Relaxed structures: amorphous SiO2/HfO2 with an oxide layer of 50% Ta and 50% Zr

Each slab has the added oxide between SiO2 below and HfO2 above. Learned potentials melted, quenched and relaxed it. DFT then relaxed only its middle, for up to 12 steps.

A slab (Hf24O114Si24Ta4Zr4), relaxed in r2SCAN:
170
Lattice="10.5 0 0 0 10.5 0 0 0 30" pbc="T T F"
O 3.78 10.468 5.432
O 1.109 0.936 5.511
O 9.047 0.356 5.721
O 6.567 9.819 5.691
O 8.426 7.992 5.849
Si 2.573 0.771 6.191
Si 8.095 9.594 6.223
Si 10.237 1.318 6.346
O 6.473 6.124 6.348
O 10.096 2.97 6.356
Si 5.128 10.182 6.356
O 3.135 2.263 6.53
O 8.878 5.301 6.595
Si 7.968 6.648 6.705
O 5.051 3.951 6.875
O 5.435 1.147 7.038
O 4.681 8.892 7.241
Si 4.541 2.48 7.326
Si 9.962 4.317 7.318
Si 5.628 5.337 7.498
O 0.673 5.413 7.597
O 2.347 10.496 7.627
O 8.275 9.634 7.835
O 10.433 0.871 7.9
O 2.32 7.533 8.016
O 4.578 6.407 8.106
O 7.896 7.128 8.274
Si 3.906 7.888 8.255
Si 0.96 6.769 8.491
O 10.276 7.886 8.479
Si 1.273 0.52 8.731
O 6.603 4.826 8.697
O 9.624 3.639 8.765
Si 8.754 8.41 8.787
O 4.354 2.448 8.932
O 2.006 1.711 9.559
Si 7.418 5.835 9.627
O 4.12 8.445 9.732
O 0.683 10.059 9.92
O 1.205 6.644 10.036
Si 3.51 1.862 10.189
Si 9.814 4.042 10.32
O 8.773 5.372 10.285
O 8.313 8.547 10.315
O 4.19 0.434 10.541
O 6.484 6.757 10.493
O 0.879 4.263 10.609
Si 4.429 9.401 11.001
O 9.315 2.974 11.342
Si 1.297 5.68 11.31
Si 7.119 8.029 11.342
O 6.007 9.175 11.407
O 3.568 2.836 11.475
Si 0.27 10.111 11.535
O 9.4 0.482 11.785
O 2.756 5.838 11.912
O 10.489 8.621 12.069
O 0.078 5.985 12.306
O 3.523 9.043 12.256
O 1.483 0.236 12.371
Si 9.027 1.889 12.513
O 7.676 7.356 12.697
O 7.472 2.251 12.796
Si 3.814 2.922 13.101
O 5.279 6.425 13.389
O 5.326 3.313 13.458
Ta 10.437 7.442 13.605
O 3.546 1.422 13.671
Ta 2.824 10.184 13.718
O 7.346 4.886 13.823
Zr 3.399 6.085 13.775
O 9.745 2.049 13.939
Si 6.869 3.31 13.885
O 2.999 4.076 13.893
Si 6.824 6.455 13.874
O 1.762 7.458 14.053
O 9.947 5.883 14.733
O 9.433 8.591 14.704
O 3.85 9.025 14.84
O 1.526 9.928 15.066
O 7.015 7.299 15.213
O 7.178 2.657 15.347
O 1.205 1.947 15.896
Hf 9.759 1.986 15.917
O 3.487 6.432 15.932
Zr 2.384 8.462 16.149
O 4.178 1.336 16.224
Zr 8.063 8.729 16.21
O 6.62 10.177 16.201
O 1.623 4.484 16.509
Ta 10.339 5.644 16.532
O 1.06 7.081 16.636
O 9.207 0.235 16.708
Ta 2.802 2.463 16.71
Zr 6.276 1.459 16.759
O 9.489 3.822 16.776
O 3.993 3.978 16.912
Si 2.995 5.263 16.966
O 9.01 6.975 17.016
O 2.795 9.008 18.099
O 7.747 2.027 18.229
O 2.539 1.737 18.396
O 2.71 5.834 18.444
O 7.903 8.908 18.437
O 5.254 1.564 18.557
O 5.349 5.924 18.624
O 10.34 1.944 18.684
O 10.487 5.45 18.653
O 10.389 8.979 18.745
O 5.179 9.022 18.781
Hf 9.17 0.193 18.867
O 7.998 5.42 18.861
Hf 3.893 0.139 19.024
Hf 9.084 3.694 18.962
Hf 9.059 7.194 19.088
Hf 4.058 7.301 19.09
O 7.645 0.277 20.238
Hf 1.26 2.041 20.197
Hf 6.382 2.049 20.215
O 2.311 3.713 20.234
Hf 1.387 5.438 20.189
Hf 6.436 5.396 20.188
Hf 6.58 9.023 20.239
O 2.384 0.156 20.338
Hf 1.19 8.961 20.254
O 7.691 3.546 20.396
O 2.429 7.323 20.376
O 7.618 7.303 20.478
O 10.354 0.218 20.646
O 10.343 3.729 20.624
O 5.079 0.227 20.705
O 5.221 3.711 20.673
O 10.397 7.202 20.669
O 5.123 7.27 20.761
O 1.02 1.977 22.33
O 6.273 1.977 22.336
O 1.023 5.473 22.328
O 6.272 5.479 22.336
O 1.022 8.974 22.33
O 6.276 8.974 22.334
O 3.748 1.98 22.532
O 8.993 1.978 22.523
O 3.746 5.481 22.53
O 8.995 5.481 22.523
O 3.745 8.982 22.532
O 8.997 8.978 22.524
Hf 4.861 0.23 22.823
Hf 10.11 0.23 22.812
Hf 4.862 3.731 22.821
Hf 10.11 3.729 22.81
Hf 4.859 7.232 22.822
Hf 10.111 7.229 22.811
Hf 2.274 1.978 23.916
Hf 7.527 1.977 23.918
Hf 2.273 5.477 23.916
Hf 7.529 5.479 23.917
Hf 2.272 8.978 23.918
Hf 7.529 8.976 23.918
O 0.981 0.228 24.285
O 3.421 0.23 24.347
O 6.235 0.228 24.293
O 8.676 0.228 24.339
O 0.98 3.729 24.284
O 3.422 3.729 24.344
O 6.234 3.731 24.293
O 8.674 3.729 24.336
O 0.98 7.229 24.285
O 3.419 7.229 24.345
O 6.233 7.234 24.292
O 8.677 7.227 24.341

A slab (Hf24O114Si24Ta4Zr4), relaxed in r2SCAN:
170
Lattice="10.5 0 0 0 10.5 0 0 0 30" pbc="T T F"
O 0.8 4.905 5.488
O 2.121 7.28 5.472
O 0.813 2.128 5.833
O 10.127 7.461 5.843
O 3.674 9.359 5.777
O 4.831 1.484 5.882
O 3.021 3.514 5.949
Si 0.868 6.426 6.056
O 6.137 9.443 6.112
Si 1.425 3.586 6.237
O 0.05 10.174 6.246
Si 3.241 7.932 6.444
Si 4.831 10.38 6.356
Si 4.372 2.923 6.637
O 5.405 4.219 6.622
O 4.287 6.705 6.628
Si 9.913 8.779 6.797
O 6.742 6.724 6.865
Si 0.687 0.964 6.983
O 8.355 8.876 7.027
Si 6.857 8.357 7.108
Si 5.452 5.758 7.235
O 2.126 0.716 7.726
O 1.055 6.288 7.674
O 1.073 3.748 7.812
O 4.603 10.493 7.948
O 2.691 8.242 7.961
O 10.264 1.556 8.207
O 4.023 2.496 8.18
O 0.096 8.623 8.259
Si 3.498 0.993 8.578
Si 1.317 7.613 8.564
O 6.269 8.581 8.594
O 5.309 5.519 8.842
Si 0.381 2.865 8.966
O 9.84 3.749 9.836
O 3.63 0.991 10.138
O 1.288 7.399 10.145
Si 6.275 9.063 10.123
O 1.323 2.126 10.197
O 6.833 0.089 10.348
Si 4.685 5.259 10.302
O 3.153 5.718 10.451
O 4.726 9.054 10.639
O 4.756 3.711 10.757
O 7.275 7.956 10.806
O 7.873 2.528 11.017
Si 2.408 1.346 11.136
O 8.093 5.256 11.121
Si 8.893 3.813 11.183
O 5.572 6.081 11.344
Si 2.173 6.692 11.304
Si 7.056 1.216 11.496
Si 7.11 6.503 11.549
O 2.367 10.324 11.787
Si 3.671 9.266 11.86
Si 4.562 2.933 12.148
O 2.995 7.837 12.101
O 5.658 1.745 12.156
O 3.04 2.329 12.274
O 1.298 5.947 12.411
O 9.698 3.63 12.585
O 7.826 0.407 12.691
O 7.231 6.875 13.094
O 4.628 9.699 13.095
O 4.722 3.889 13.465
O 0.174 1.032 13.726
O 10.368 8.508 13.67
Si 7.815 0.667 14.294
Hf 0.867 6.412 14.295
Si 0.032 10.017 14.288
Zr 10.115 2.956 14.432
O 9.399 6.085 14.388
Zr 8.405 7.685 14.384
Si 5.214 9.701 14.583
O 8.321 2.11 14.69
O 6.293 0.424 14.816
O 8.895 10.005 14.897
O 2.577 7.19 14.973
O 6.125 8.429 15.028
O 1.015 4.633 15.211
O 1.36 9.93 15.27
Ta 4.882 3.807 15.362
O 3.947 9.844 15.591
O 4.15 2.162 15.839
O 6.611 4.075 15.894
Hf 2.554 0.961 15.975
O 1.164 2.321 16.087
O 9.381 3.724 16.329
O 0.36 7.529 16.346
O 3.977 4.975 16.397
O 8.089 7.433 16.432
Zr 2.439 8.315 16.476
Hf 6.252 8.305 17.092
Hf 0.675 4.09 17.233
O 4.29 7.485 17.157
Hf 7.83 4.219 17.519
Ta 9.552 8.432 17.499
O 7.904 9.575 17.697
O 0.176 9.901 17.684
O 2.697 0.084 17.774
O 5.473 9.856 18.194
Zr 4.239 5.792 18.381
O 7.745 2.589 18.516
O 9.486 4.996 18.528
O 2.143 7.826 18.518
O 5.842 4.489 18.597
O 2.354 4.69 18.568
O 6.289 7.02 18.589
O 0.601 2.672 18.653
O 9.508 7.636 19.106
Ta 4.105 0.232 19.21
Hf 7.389 0.456 19.215
Hf 0.834 0.581 19.24
O 9.351 0.734 19.468
O 5.444 1.524 19.458
O 2.835 1.57 19.715
O 4.056 6.942 20.215
Hf 6.109 3.28 20.283
Hf 2.1 3.367 20.255
Hf 9.438 6.033 20.35
Hf 9.355 2.637 20.381
Ta 2.224 7.886 20.37
Hf 6.154 7.767 20.467
O 1.231 9.561 20.507
O 7.133 9.528 20.566
O 4.03 9.557 20.65
O 4.126 4.02 20.703
O 7.9 4.306 20.726
O 0.323 4.355 20.802
O 0.833 6.801 20.778
O 0.637 1.798 20.922
O 7.529 1.775 20.854
O 7.678 6.782 20.962
O 2.372 3.106 22.431
O 5.87 3.108 22.433
O 9.371 3.103 22.435
O 2.372 8.354 22.447
O 5.87 8.356 22.447
O 9.371 8.352 22.445
O 2.372 0.381 22.634
O 5.875 0.381 22.637
O 9.372 0.375 22.639
O 2.371 5.633 22.632
O 5.877 5.633 22.637
O 9.374 5.631 22.633
Hf 0.622 4.518 22.917
Hf 4.123 4.521 22.917
Hf 7.624 4.518 22.92
Hf 0.624 9.766 22.93
Hf 4.122 9.768 22.93
Hf 7.621 9.766 22.932
Hf 2.373 1.857 24.016
Hf 5.873 1.856 24.017
Hf 9.373 1.852 24.019
Hf 2.373 7.099 24.026
Hf 5.874 7.101 24.028
Hf 9.374 7.099 24.026
O 0.623 0.708 24.449
O 4.123 0.71 24.447
O 0.625 3.147 24.388
O 4.119 3.149 24.388
O 7.619 3.145 24.39
O 0.622 5.952 24.448
O 4.123 5.954 24.446
O 0.623 8.394 24.402
O 4.121 8.394 24.402
O 7.618 8.393 24.404
O 7.623 0.707 24.452
O 7.628 5.952 24.451

A slab (Hf24O114Si24Ta4Zr4), relaxed in r2SCAN:
170
Lattice="10.5 0 0 0 10.5 0 0 0 29" pbc="T T F"
O 8.537 1.519 5.056
O 7.627 9.33 5.092
O 7.318 6.586 5.158
O 8.149 4.062 5.331
O 9.685 7.836 5.288
O 0.241 3.421 5.398
O 1.026 5.926 5.562
Si 9.214 2.897 5.715
O 5.529 4.662 5.703
Si 8.112 7.9 5.722
Si 7.677 0.293 5.786
O 2.837 4.144 5.95
Si 7.079 5.138 5.892
Si 0.442 7.311 6.141
O 6.146 0.677 6.22
Si 1.261 4.443 6.2
O 1.574 8.473 6.406
Si 4.309 4.074 6.628
O 4.557 2.524 6.941
O 8.451 0.153 7.204
O 9.367 2.627 7.313
O 7.882 7.853 7.343
Si 5.653 1.527 7.539
O 7.405 5.312 7.484
O 10.353 6.924 7.591
O 3.285 7.091 7.704
O 0.984 4.418 7.819
Si 2.449 8.462 7.79
Si 8.473 1.536 8.073
O 7.002 2.208 8.142
O 4.376 4.827 8.063
O 3.362 9.729 8.138
Si 7.291 6.694 8.332
O 5.745 7.101 8.48
Si 4.351 6.326 8.639
O 5.143 0.773 8.852
Si 0.158 7.469 9.095
O 1.511 8.329 9.092
Si 0.411 4.543 9.328
Si 4.122 10.232 9.495
O 9.006 1.345 9.597
O 9.487 3.887 9.733
O 9.629 8.587 9.664
O 7.964 6.439 9.774
O 0.322 6.082 9.896
O 1.512 3.772 10.193
O 3.898 6.261 10.18
O 4.893 9.018 10.232
Si 8.772 2.673 10.537
O 3.27 0.452 10.67
O 7.209 2.964 10.731
O 7.405 9.507 10.744
Si 8.921 9.061 11.013
Si 7.786 6.505 11.39
Si 6.025 8.869 11.371
O 6.402 7.306 11.649
Si 4.091 5.761 11.709
Si 1.741 3.744 11.783
O 5.466 4.98 11.936
O 8.912 7.626 11.932
Si 3.36 1.312 12.041
O 2.007 2.192 12.107
O 9.341 2.454 12.06
O 2.991 4.655 12.094
O 8.178 5.134 12.13
O 9.665 9.966 12.106
O 4.722 2.16 12.216
Hf 6.34 3.305 12.425
O 0.492 4.314 12.643
O 3.864 6.996 12.724
O 5.628 9.6 12.726
O 1.403 7.726 13.199
O 7.18 1.566 13.296
O 3.284 0.47 13.453
Ta 9.32 4.26 13.514
Zr 9.225 0.966 13.602
Zr 10.15 8.338 13.725
Si 2.761 7.155 13.914
Zr 5.99 0.268 14.268
O 7.34 3.98 14.263
O 0.218 10.118 14.384
O 9.7 5.744 14.527
O 7.973 10.163 14.495
O 2.393 5.716 14.553
O 9.471 2.721 14.707
O 2.409 2.707 14.824
Si 3.099 1.273 14.876
O 8.569 7.89 15.124
O 3.365 8.12 15.066
O 4.642 1.456 15.393
O 0.469 7.781 15.738
O 2.455 0.285 15.938
Zr 2.519 4.373 15.938
O 5.872 9.362 15.935
Hf 7.631 3.268 16.213
O 6.929 1.383 16.341
Ta 9.471 6.657 16.339
Hf 7.843 9.469 16.44
Hf 0.992 9.629 16.426
O 9.684 0 16.61
O 4.085 5.255 16.701
O 0.737 4.657 16.759
O 8.639 5.01 16.914
Hf 4.17 8.495 16.854
O 6.013 3.641 17.363
O 8.175 7.688 17.48
Hf 5.151 1.67 17.583
O 2.292 8.549 17.65
O 9.035 2.796 17.671
O 3.412 2.843 17.833
O 4.232 10.236 18.014
O 10.307 6.558 18.135
O 4.872 7.171 18.128
O 7.987 10.285 18.284
O 0.966 0.037 18.421
Hf 9.713 1.059 18.404
Ta 10.197 4.348 18.372
Ta 5.105 5.269 18.35
O 0.646 2.7 18.891
O 6.793 5.583 19.017
O 5.96 1.316 19.304
Hf 2.657 10.04 19.309
O 1.444 5.028 19.411
Hf 8.159 6.99 19.443
Hf 2.538 3.181 19.611
Hf 1.026 7 19.805
O 4.094 4.661 19.853
O 9.325 5.064 19.938
O 7.053 8.462 20.025
O 3.159 1.337 20.112
O 9.818 8.088 20.118
Hf 7.186 10.456 20.07
O 8.908 1.155 20.183
O 2.494 8.28 20.204
O 0.4 3.086 21.733
O 5.647 3.09 21.712
O 0.398 6.59 21.736
O 5.645 6.595 21.715
O 0.399 10.092 21.734
O 5.645 10.101 21.711
O 3.118 3.093 21.916
O 8.372 3.087 21.92
O 3.116 6.594 21.912
O 8.373 6.591 21.923
O 3.116 10.094 21.914
O 8.372 10.09 21.918
Hf 4.235 1.344 22.195
Hf 9.49 1.339 22.215
Hf 4.234 4.844 22.196
Hf 9.487 4.839 22.218
Hf 4.233 8.345 22.194
Hf 9.488 8.342 22.217
Hf 1.654 3.09 23.315
Hf 6.895 3.088 23.301
Hf 1.655 6.591 23.315
Hf 6.896 6.592 23.302
Hf 1.654 10.091 23.316
Hf 6.896 10.092 23.299
O 0.359 1.343 23.692
O 2.804 1.34 23.732
O 5.603 1.348 23.672
O 8.045 1.338 23.734
O 0.357 4.841 23.692
O 2.802 4.843 23.73
O 5.602 4.846 23.669
O 8.041 4.838 23.733
O 0.359 8.343 23.692
O 2.803 8.341 23.731
O 8.043 8.342 23.735
O 5.603 8.351 23.665

A slab (Hf24O114Si24Ta4Zr4), relaxed in r2SCAN:
170
Lattice="10.5 0 0 0 10.5 0 0 0 29" pbc="T T F"
O 0.289 7.352 5.109
O 8.168 8.371 5.107
O 5.524 9.154 5.239
O 7.539 0.433 5.267
O 8.546 5.795 5.317
O 2.95 8.216 5.314
O 7.878 3.098 5.643
Si 9.219 7.242 5.642
Si 7.068 9.426 5.709
O 3.415 0.221 5.969
O 9.895 1.526 6.036
O 10.325 4.081 6.014
Si 1.636 7.568 6.035
Si 4.06 9.236 5.968
Si 8.265 1.59 6.144
Si 8.732 4.411 6.135
O 1.94 2.366 6.162
Si 0.412 2.685 6.579
O 2.099 6.208 6.808
Si 2.875 1.327 7.013
O 1.203 8.597 7.225
O 9.375 7.399 7.259
O 7.112 9.356 7.341
O 4.313 8.902 7.519
O 7.849 1.303 7.723
O 4.19 2.051 7.659
O 8.316 4.594 7.679
Si 10.303 8.498 8.023
O 9.588 9.929 7.973
O 1.874 0.763 8.203
O 0.317 2.795 8.208
O 5.764 4.244 8.208
O 3.12 4.274 8.233
Si 2.657 5.803 8.283
Si 8.041 10.284 8.308
Si 4.426 3.384 8.562
O 3.954 6.67 8.738
Si 7.22 4.55 8.883
Si 4.202 8.242 8.986
Si 1.049 1.751 9.231
O 1.445 5.86 9.354
O 7.317 6.036 9.537
O 0.042 8.035 9.525
O 7.462 10.256 9.769
O 5.519 8.526 9.886
O 2.938 8.715 9.915
O 0.166 0.829 10.218
O 4.446 3.114 10.155
O 7.437 3.54 10.154
O 1.918 2.643 10.258
Si 0.455 6.69 10.308
Si 6.214 9.769 10.651
O 9.672 5.821 10.782
O 5.064 0.392 10.889
Si 8.123 6.412 10.888
O 8.416 7.996 11.002
Si 3.139 3.22 11.119
O 8.504 1.529 11.391
Si 2.563 8.395 11.452
Si 7.607 2.838 11.622
O 1.324 7.282 11.582
Si 9.97 0.942 11.689
O 2.912 4.643 11.765
O 6.864 9.573 12.126
O 7.205 6.024 12.158
Si 4.957 1.271 12.251
O 3.497 2.09 12.317
O 6.166 2.35 12.281
O 3.662 7.524 12.343
Si 8.383 8.96 12.313
O 9.65 9.959 12.268
O 2.462 9.697 12.388
O 8.45 3.661 12.703
O 0.327 1.812 12.777
Hf 2.528 5.89 13.329
O 4.854 0.254 13.532
O 0.8 5.074 13.572
O 8.368 8.153 13.689
Zr 9.956 3.75 14.017
Hf 7.098 6.668 14.004
Hf 3.605 8.915 13.973
Zr 2.03 1.486 14.188
O 3.743 4.812 14.457
O 5.335 7.623 14.532
O 8.852 5.58 14.627
O 2.376 7.547 14.731
O 1.932 10.153 14.966
O 0.92 2.679 15.13
O 3.828 2.075 15.168
O 6.362 5.075 15.223
O 6.416 2.406 15.359
Ta 4.904 3.724 15.467
Hf 5.568 0.542 15.552
O 7.273 10.06 15.69
O 8.886 3.426 15.825
O 4.284 9.501 15.888
O 7.513 7.114 16.271
Ta 8.174 5.207 16.372
Zr 5.109 7.72 16.629
Hf 1.658 8.823 16.59
Zr 7.835 2.141 17.091
O 4.531 4.009 17.218
O 10.214 8.281 17.178
Hf 8.189 8.956 17.157
O 3.148 7.658 17.383
O 5.939 1.085 17.476
O 7.09 4.064 17.507
O 9.631 5.474 17.639
O 8.798 0.323 17.699
O 2.035 10.332 17.725
O 1.931 5.292 17.854
O 6.201 8.769 17.948
O 5.47 6.254 18.067
O 9.777 2.662 18.251
Ta 0.721 4.034 18.422
Ta 5.579 4.315 18.939
O 1.902 2.712 18.969
Hf 9.959 6.9 19.11
O 8.236 7.86 19.075
O 7.505 2.26 19.2
Hf 2.894 6.747 19.258
Hf 2.287 0.816 19.397
O 1.163 7.712 19.431
Hf 5.875 0.936 19.474
Hf 9.194 1.104 19.544
O 4.908 2.694 19.494
Hf 6.211 7.303 19.642
O 4.114 5.144 19.943
O 7.021 5.296 19.876
O 4.347 7.889 19.866
O 4.077 0.101 19.956
O 0.492 0.186 19.994
O 0.322 5.032 19.951
O 7.577 10.388 20.051
O 2.331 1.218 21.636
O 5.827 1.215 21.634
O 9.331 1.213 21.634
O 2.324 6.466 21.63
O 5.83 6.463 21.632
O 9.333 6.463 21.632
O 2.329 3.94 21.825
O 5.831 3.938 21.826
O 9.33 3.935 21.821
O 2.33 9.192 21.827
O 5.83 9.188 21.824
O 9.33 9.187 21.823
Hf 0.579 5.057 22.114
Hf 4.08 5.055 22.113
Hf 7.582 5.055 22.114
Hf 0.581 10.308 22.117
Hf 4.081 10.308 22.118
Hf 7.581 10.305 22.116
Hf 2.329 2.472 23.218
Hf 5.83 2.47 23.217
Hf 9.33 2.471 23.216
Hf 2.328 7.72 23.214
Hf 5.829 7.721 23.214
Hf 9.33 7.72 23.215
O 0.58 1.18 23.59
O 4.081 1.181 23.591
O 7.579 1.179 23.586
O 0.578 3.622 23.643
O 4.079 3.622 23.643
O 7.581 3.621 23.644
O 0.579 6.429 23.588
O 4.076 6.43 23.581
O 7.582 6.429 23.584
O 0.579 8.871 23.644
O 4.08 8.87 23.643
O 7.579 8.87 23.643

A slab (Hf24O114Si24Ta4Zr4), relaxed in r2SCAN:
170
Lattice="10.5 0 0 0 10.5 0 0 0 29" pbc="T T F"
O 8.62 4.161 5.006
O 5.714 4.137 5.198
O 0.747 5.16 5.164
O 2.702 7.331 5.291
O 5.277 7.773 5.478
O 3.892 2.138 5.626
O 7.341 6.293 5.615
Si 7.195 4.681 5.676
Si 10.064 4.243 5.825
O 3.81 9.864 5.803
O 3.202 4.806 5.914
Si 2.022 5.938 5.881
Si 4.367 3.67 6.049
Si 3.845 8.242 6.045
O 0.061 2.708 6.175
Si 6.628 7.547 6.332
O 7.486 8.92 6.264
O 9.301 0.423 6.444
Si 3.911 0.792 6.584
Si 8.727 9.537 7.095
O 7.202 4.192 7.214
O 9.757 8.275 7.177
Si 9.943 1.676 7.299
O 9.688 4.899 7.277
O 1.394 6.51 7.263
O 2.667 0.768 7.594
O 5.21 1.019 7.58
O 4.679 3.568 7.638
O 3.847 7.892 7.65
O 6.277 7.185 7.898
Si 0.535 7.675 7.984
Si 8.517 4.153 8.134
O 1.433 8.998 8.228
O 8.979 2.593 8.25
O 0.371 0.977 8.43
O 8.257 10.079 8.546
Si 1.675 0.043 8.632
Si 5.148 2.332 8.566
Si 4.896 7.31 8.756
O 4.474 5.838 9.386
O 0.256 6.97 9.41
O 6.472 2.378 9.462
O 4.027 2.926 9.727
O 8.339 4.652 9.663
O 2.083 4.871 9.667
O 5.014 8.393 9.91
Si 3.65 4.519 10.042
O 2.235 0.184 10.105
Si 8.154 10.324 10.13
Si 1.096 5.95 10.368
O 6.533 10.491 10.538
O 8.706 1.195 10.741
O 8.623 8.95 10.847
Si 5.507 9.346 11.082
Si 8.836 5.082 11.151
O 10.438 5.226 11.212
Zr 7.08 2.243 11.367
O 1.987 6.767 11.418
O 8.062 6.453 11.491
O 4.25 10.153 11.645
Si 2.648 10.474 11.631
O 3.746 4.538 11.68
O 6.265 4.006 11.919
Si 7.972 7.988 11.981
O 6.374 8.459 12.149
O 1.87 9.195 12.226
O 8.713 3.891 12.298
O 2.242 1.214 12.552
O 4.789 2.17 12.723
Si 4.841 3.87 12.674
Si 2.199 7.688 12.7
O 3.814 7.627 13.046
O 6.987 1.098 13.232
O 8.687 8.198 13.381
O 9.843 0.871 13.527
Si 5.483 1.246 13.89
O 1.385 7.364 14.042
Hf 1.161 1.338 14.164
O 4.682 4.356 14.195
O 4.869 10.26 14.197
Ta 9.188 4.265 14.259
O 0.5 3.369 14.38
O 8.387 5.898 14.437
Ta 4.705 8.404 14.49
Hf 8.473 0.965 14.833
O 8.092 3.03 14.954
O 6.21 7.474 14.966
O 1.571 10.182 15.131
Ta 8.167 7.794 15.224
O 5.565 1.975 15.304
O 2.561 2.475 15.434
O 7.879 9.641 15.379
O 3.461 8.105 15.77
Zr 1.389 8.379 15.786
Hf 4.36 3.429 15.994
O 10.14 4.858 15.995
O 9.943 7.703 16.046
O 9.932 1.372 16.159
Ta 1.233 3.719 16.301
O 2.733 4.869 16.332
O 7.819 7.04 17.041
O 1.404 7.302 17.644
O 1.322 2.339 17.739
O 4.225 2.264 17.698
O 5.007 4.616 17.66
Zr 9.784 6.237 17.699
O 1.208 9.998 17.9
O 0.956 4.815 18.041
O 4.69 7.128 18.049
O 4.364 9.94 17.967
O 8.401 10.233 17.963
Hf 10.044 0.731 18.064
O 8.217 4.85 18.078
Hf 2.985 6.106 18.233
Hf 6.45 6.055 18.239
Zr 2.972 0.787 18.341
O 9.773 7.647 19.166
O 9.768 2.317 19.282
O 6.523 2.429 19.402
Hf 4.76 3.309 19.423
O 6.666 7.624 19.448
Hf 1.157 8.651 19.505
Hf 4.744 8.739 19.462
Hf 8.105 9.07 19.532
Hf 1.105 3.48 19.57
Hf 8.146 3.539 19.596
O 2.855 7.525 19.709
O 2.906 2.233 19.832
O 2.962 4.79 19.78
O 6.351 4.915 19.963
O 2.83 10.042 20.008
O 6.372 10.017 20.047
O 10.036 10.088 19.995
O 9.967 4.756 20.071
O 1.168 3.66 21.635
O 4.667 3.665 21.633
O 8.175 3.66 21.635
O 1.171 8.909 21.643
O 4.67 8.914 21.641
O 8.179 8.909 21.644
O 1.167 0.937 21.838
O 4.669 0.939 21.833
O 8.171 0.935 21.837
O 1.17 6.188 21.836
O 4.671 6.192 21.828
O 8.172 6.188 21.833
Hf 2.921 5.077 22.117
Hf 6.42 5.078 22.116
Hf 9.921 5.075 22.121
Hf 2.917 10.326 22.125
Hf 6.419 10.326 22.125
Hf 9.921 10.323 22.129
Hf 1.168 2.415 23.223
Hf 4.668 2.415 23.217
Hf 8.169 2.412 23.221
Hf 1.171 7.66 23.227
Hf 4.672 7.662 23.223
Hf 8.174 7.659 23.226
O 2.919 1.269 23.648
O 6.417 1.269 23.645
O 2.917 3.71 23.592
O 6.417 3.709 23.587
O 9.918 3.708 23.597
O 2.924 6.515 23.645
O 6.421 6.515 23.644
O 9.92 6.513 23.649
O 2.919 8.957 23.599
O 6.422 8.957 23.597
O 9.924 8.956 23.606
O 9.917 1.267 23.651
